Relaxed crystal structures

Ca2InSbN4 (Pmn21), relaxed in HSE06:
{"group": "Pmn2_1", "cell": {"a": 7.069, "b": 6.625, "c": 5.643}, "sites": [["Ca", "4b", 0.2476, 0.171, 0], ["In", "2a", 0, 0.3496, 0.488], ["Sb", "2a", 0, 0.6582, 0.9831], ["N", "2a", 0, 0.3797, 0.1072], ["N", "2a", 0, 0.6448, 0.6335], ["N", "4b", 0.2342, 0.8152, 0.0722]]}

BiMg2InN4 (Pmn21), relaxed in HSE06:
{"group": "Pmn2_1", "cell": {"a": 6.94, "b": 6.011, "c": 5.561}, "sites": [["Mg", "4b", 0.2497, 0.1665, 0], ["In", "2a", 0, 0.3309, 0.4988], ["Bi", "2a", 0, 0.6691, 0.9964], ["N", "2a", 0, 0.3352, 0.1094], ["N", "2a", 0, 0.6738, 0.6174], ["N", "4b", 0.245, 0.8382, 0.1226]]}

Zn2InSbN4 (Pmn21), relaxed in HSE06:
{"group": "Pmn2_1", "cell": {"a": 6.779, "b": 5.813, "c": 5.469}, "sites": [["Zn", "4b", 0.2497, 0.1683, 0], ["In", "2a", 0, 0.33, 0.4999], ["Sb", "2a", 0, 0.6751, 0.9977], ["N", "2a", 0, 0.3477, 0.1056], ["N", "2a", 0, 0.6796, 0.6342], ["N", "4b", 0.2367, 0.837, 0.1238]]}
